Relaxed structures from a DFT study of CH3CNCH2 adsorbed on Al-terminated θ-CuAl2(001)

They can include metastable forms and reference structures, such as a clean host or a free molecule. Learned potentials proposed many of the starting structures, and made any amorphous part.

A slab (Al64C3Cu24H5N), relaxed in rev-vdW-DF2 with the first 48 atoms held:
97
Lattice="12.0884 0 0 0 12.0884 0 0 0 25" pbc="T T F"
Al 3.979 0.957 6
Al 10.023 0.957 6
Al 0.957 2.065 6
Al 7.001 2.065 6
Al 5.088 3.979 6
Al 11.132 3.979 6
Al 2.065 5.088 6
Al 8.11 5.088 6
Al 3.979 7.001 6
Al 10.023 7.001 6
Al 0.957 8.11 6
Al 7.001 8.11 6
Al 5.088 10.023 6
Al 11.132 10.023 6
Al 2.065 11.132 6
Al 8.11 11.132 6
Cu 0 0 7.218
Cu 6.044 0 7.218
Cu 3.022 3.022 7.218
Cu 9.066 3.022 7.218
Cu 0 6.044 7.218
Cu 6.044 6.044 7.218
Cu 3.022 9.066 7.218
Cu 9.066 9.066 7.218
Al 2.065 0.957 8.435
Al 8.11 0.957 8.435
Al 5.088 2.065 8.435
Al 11.132 2.065 8.435
Al 0.957 3.979 8.435
Al 7.001 3.979 8.435
Al 3.979 5.088 8.435
Al 10.023 5.088 8.435
Al 2.065 7.001 8.435
Al 8.11 7.001 8.435
Al 5.088 8.11 8.435
Al 11.132 8.11 8.435
Al 0.957 10.023 8.435
Al 7.001 10.023 8.435
Al 3.979 11.132 8.435
Al 10.023 11.132 8.435
Cu 0 0 9.653
Cu 6.044 0 9.653
Cu 3.022 3.022 9.653
Cu 9.066 3.022 9.653
Cu 0 6.044 9.653
Cu 6.044 6.044 9.653
Cu 3.022 9.066 9.653
Cu 9.066 9.066 9.653
Al 0.931 8.139 10.744
Al 3.967 0.922 10.788
Al 0.954 2.087 10.781
Al 7.011 2.064 10.813
Al 5.104 3.967 10.775
Al 11.154 3.992 10.795
Al 8.102 5.103 10.826
Al 9.999 6.985 10.811
Al 6.965 8.097 10.807
Al 5.084 9.995 10.809
Al 11.118 10.041 10.825
Al 2.066 11.147 10.808
Al 10.026 0.973 10.878
Al 2.081 5.093 10.878
Al 3.961 7.01 10.946
Al 8.112 11.137 10.851
Cu 3.031 2.974 12.056
Cu 0.023 6.037 12.128
Cu 3.01 9.088 12.105
Cu 9.024 9.074 12.128
Cu 6.057 12.051 12.125
Cu 12.073 0.071 12.154
Cu 9.126 3.033 12.157
Cu 5.966 6.039 12.175
Al 8.132 0.945 13.136
Al 2.091 0.956 13.13
Al 5.116 2.021 13.089
Al 11.474 2.413 13.074
Al 6.995 3.917 13.1
Al 9.966 5.172 13.099
Al 8.066 7.002 13.14
Al 11.094 8.143 13.096
Al 6.789 9.807 13.058
Al 0.889 10.05 13.082
Al 3.951 11.163 13.112
Al 9.974 11.17 13.13
Al 4.21 4.726 13.303
Al 1.716 7.355 13.264
Al 1.341 4.276 13.479
Al 4.898 7.961 13.507
C 2.728 5.198 14.721
N 2.702 6.617 14.662
C 3.808 7.397 15.19
H 3.448 8.341 15.63
H 4.39 6.852 15.946
H 3.02 3.474 16.005
C 3 4.573 16.087
H 3.954 4.88 16.545
H 2.192 4.844 16.792

A slab (Al64C3Cu24H5N), relaxed in rev-vdW-DF2 with the first 48 atoms held:
97
Lattice="12.0884 0 0 0 12.0884 0 0 0 25" pbc="T T F"
Al 3.979 0.957 6
Al 10.023 0.957 6
Al 0.957 2.065 6
Al 7.001 2.065 6
Al 5.088 3.979 6
Al 11.132 3.979 6
Al 2.065 5.088 6
Al 8.11 5.088 6
Al 3.979 7.001 6
Al 10.023 7.001 6
Al 0.957 8.11 6
Al 7.001 8.11 6
Al 5.088 10.023 6
Al 11.132 10.023 6
Al 2.065 11.132 6
Al 8.11 11.132 6
Cu 0 0 7.218
Cu 6.044 0 7.218
Cu 3.022 3.022 7.218
Cu 9.066 3.022 7.218
Cu 0 6.044 7.218
Cu 6.044 6.044 7.218
Cu 3.022 9.066 7.218
Cu 9.066 9.066 7.218
Al 2.065 0.957 8.435
Al 8.11 0.957 8.435
Al 5.088 2.065 8.435
Al 11.132 2.065 8.435
Al 0.957 3.979 8.435
Al 7.001 3.979 8.435
Al 3.979 5.088 8.435
Al 10.023 5.088 8.435
Al 2.065 7.001 8.435
Al 8.11 7.001 8.435
Al 5.088 8.11 8.435
Al 11.132 8.11 8.435
Al 0.957 10.023 8.435
Al 7.001 10.023 8.435
Al 3.979 11.132 8.435
Al 10.023 11.132 8.435
Cu 0 0 9.653
Cu 6.044 0 9.653
Cu 3.022 3.022 9.653
Cu 9.066 3.022 9.653
Cu 0 6.044 9.653
Cu 6.044 6.044 9.653
Cu 3.022 9.066 9.653
Cu 9.066 9.066 9.653
Al 3.963 0.945 10.806
Al 10.01 0.951 10.788
Al 6.992 2.071 10.823
Al 5.095 3.954 10.817
Al 11.157 3.954 10.849
Al 2.071 5.101 10.788
Al 8.107 5.103 10.818
Al 3.961 6.996 10.825
Al 10.008 7.004 10.817
Al 0.951 8.118 10.823
Al 6.982 8.129 10.803
Al 5.081 10.029 10.849
Al 11.156 10.016 10.817
Al 2.077 11.147 10.806
Al 8.115 11.149 10.825
Al 0.957 2.065 10.891
Cu 0.013 0.009 12.104
Cu 3.013 3.009 12.104
Cu 9.071 3.048 12.141
Cu 6.021 6.029 12.118
Cu 12.063 6.04 12.141
Cu 3.031 9.076 12.135
Cu 9.081 9.09 12.118
Cu 6.035 12.08 12.135
Al 9.878 5.233 13.038
Al 8.135 0.94 13.111
Al 11.06 2.008 13.117
Al 5.066 2.053 13.131
Al 6.925 3.917 13.094
Al 1.014 4.05 13.117
Al 3.929 5.099 13.099
Al 2.082 6.976 13.111
Al 5.125 8.13 13.104
Al 11.193 8.185 13.094
Al 0.969 10.044 13.131
Al 6.98 9.985 13.104
Al 10.012 11.181 13.099
Al 3.849 11.262 13.084
Al 8.039 7.072 13.15
Al 2.005 1.018 13.281
C 0.191 2.83 14.573
N 1.173 1.849 14.895
H 10.873 4.236 15.435
C 11.617 3.493 15.766
C 1.523 1.499 16.096
H 2.291 0.731 16.207
H 11.085 2.764 16.406
H 0.257 4.025 16.406
H 1.076 1.945 16.986

A slab (Al64C3Cu24H5N), relaxed in rev-vdW-DF2 with the first 48 atoms held:
97
Lattice="12.0884 0 0 0 12.0884 0 0 0 25" pbc="T T F"
Al 3.979 0.957 6
Al 10.023 0.957 6
Al 0.957 2.065 6
Al 7.001 2.065 6
Al 5.088 3.979 6
Al 11.132 3.979 6
Al 2.065 5.088 6
Al 8.11 5.088 6
Al 3.979 7.001 6
Al 10.023 7.001 6
Al 0.957 8.11 6
Al 7.001 8.11 6
Al 5.088 10.023 6
Al 11.132 10.023 6
Al 2.065 11.132 6
Al 8.11 11.132 6
Cu 0 0 7.218
Cu 6.044 0 7.218
Cu 3.022 3.022 7.218
Cu 9.066 3.022 7.218
Cu 0 6.044 7.218
Cu 6.044 6.044 7.218
Cu 3.022 9.066 7.218
Cu 9.066 9.066 7.218
Al 2.065 0.957 8.435
Al 8.11 0.957 8.435
Al 5.088 2.065 8.435
Al 11.132 2.065 8.435
Al 0.957 3.979 8.435
Al 7.001 3.979 8.435
Al 3.979 5.088 8.435
Al 10.023 5.088 8.435
Al 2.065 7.001 8.435
Al 8.11 7.001 8.435
Al 5.088 8.11 8.435
Al 11.132 8.11 8.435
Al 0.957 10.023 8.435
Al 7.001 10.023 8.435
Al 3.979 11.132 8.435
Al 10.023 11.132 8.435
Cu 0 0 9.653
Cu 6.044 0 9.653
Cu 3.022 3.022 9.653
Cu 9.066 3.022 9.653
Cu 0 6.044 9.653
Cu 6.044 6.044 9.653
Cu 3.022 9.066 9.653
Cu 9.066 9.066 9.653
Al 3.951 0.926 10.782
Al 9.985 0.926 10.843
Al 0.933 2.051 10.823
Al 7.009 2.061 10.791
Al 5.104 3.975 10.808
Al 11.131 3.952 10.815
Al 2.095 5.109 10.805
Al 8.11 5.093 10.808
Al 9.995 6.978 10.775
Al 0.954 8.126 10.802
Al 7.017 8.141 10.791
Al 5.122 10.031 10.79
Al 11.12 10.04 10.823
Al 2.057 11.132 10.817
Al 3.993 7.007 10.879
Al 8.117 11.14 10.857
Cu 6.052 0.022 12.109
Cu 2.991 3.029 12.093
Cu 0.021 5.995 12.083
Cu 3.118 9.042 12.147
Cu 9.108 9.092 12.111
Cu 9.026 2.995 12.156
Cu 6.033 6.128 12.15
Cu 12.013 12.034 12.208
Al 2.079 0.931 13.106
Al 4.952 2.094 13.102
Al 11.197 2.142 13.053
Al 0.958 3.966 13.125
Al 6.892 4.054 13.083
Al 3.944 5.106 13.121
Al 9.996 5.122 13.094
Al 2.093 6.954 13.111
Al 8.148 7.011 13.113
Al 11.192 7.963 13.067
Al 5.433 8.441 13.078
Al 1.058 9.9 13.101
Al 3.959 11.168 13.104
Al 7.512 1.476 13.443
Al 7.314 10.359 13.386
Al 10.594 10.489 13.584
N 8.406 11.3 14.804
C 8.33 0.518 14.972
C 9.513 10.532 15.343
H 9.216 9.491 15.535
H 10.268 1.113 15.752
C 9.191 1.2 15.996
H 8.951 2.269 16.061
H 9.981 10.971 16.23
H 9.058 0.744 16.994
